Relaxed surfaces of Tl2ZnSiSe4 (I-42m)

Miller indices refer to the conventional cell with roughly a = 8.1 Å, c = 6.4 Å. A slab's termination, or an adsorbate's site, needn't be the most stable one. Unless it was free, the lattice is the bulk crystal's, which may come from another functional.

A (110) slab (12 Se, 3 Si, 6 Tl and 3 Zn atoms), relaxed in r2SCAN with the first 12 atoms held:
24
Lattice="6.396 0 0 3.198 5.7347 0 0 0 31.6041" pbc="T T F"
Se 4.947 0 11.852
Tl 3.198 2.867 12.935
Tl 6.396 2.867 12.935
Se 1.749 0 14.017
Zn 0 0 15.802
Si 3.198 0 15.802
Se 4.647 1.785 15.802
Se 7.845 3.95 15.802
Se 1.749 0 17.587
Tl 3.198 2.867 18.669
Tl 6.396 2.867 18.669
Se 4.947 0 19.752
Tl 6.193 2.894 7.625
Se 8.16 5.702 8.27
Zn 3.219 0.045 10.046
Se 1.418 1.783 10.01
Se 4.679 3.967 10.132
Si 9.58 5.714 10.055
Se 4.679 3.967 21.473
Si 9.58 5.714 21.549
Zn 3.219 0.045 21.558
Se 1.418 1.783 21.594
Se 8.16 5.702 23.334
Tl 6.193 2.894 23.979

A (110) slab (12 Se, 3 Si, 6 Tl and 3 Zn atoms), relaxed in r2SCAN with the first 11 atoms held:
24
Lattice="6.396 0 0 3.198 5.7347 0 0 0 30.5214" pbc="T T F"
Se 4.947 0 11.852
Tl 3.198 2.867 12.935
Tl 6.396 2.867 12.935
Se 1.749 0 14.017
Zn 0 0 15.802
Si 3.198 0 15.802
Se 4.647 1.785 15.802
Se 7.845 3.95 15.802
Se 1.749 0 17.587
Tl 3.198 2.867 18.669
Tl 6.396 2.867 18.669
Tl 7.886 2.818 7.209
Tl 4.688 2.916 7.209
Se 4.906 0 8.25
Si 6.362 0 10.049
Se 1.437 1.776 10.016
Se 4.635 3.959 10.016
Zn 3.192 0 10.108
Se 4.991 0 19.542
Si 0.063 0 21.327
Se 1.512 1.775 21.383
Se 4.71 3.96 21.383
Zn 3.274 0 21.483
Se 5.065 0 23.107

A (100) slab (12 Se, 3 Si, 6 Tl and 3 Zn atoms), relaxed in r2SCAN:
24
Lattice="6.396 0 0 0 8.1101 0 0 0 25.0339" pbc="T T F"
Se 1.438 1.271 7.255
Se 4.958 6.84 7.255
Zn 3.198 0 8.431
Si 0 0 8.476
Tl 0 4.055 8.538
Tl 3.198 4.055 8.649
Se 4.945 1.279 9.761
Se 1.451 6.831 9.761
Se 1.75 2.805 11.243
Se 4.646 5.305 11.243
Tl 0 0 12.517
Tl 3.198 0 12.517
Zn 0 4.055 12.517
Si 3.198 4.055 12.517
Se 4.646 2.805 13.791
Se 1.75 5.305 13.791
Se 1.451 1.279 15.273
Se 4.945 6.831 15.273
Tl 3.198 4.055 16.385
Tl 0 4.055 16.496
Si 0 0 16.558
Zn 3.198 0 16.603
Se 4.958 1.271 17.779
Se 1.438 6.84 17.779
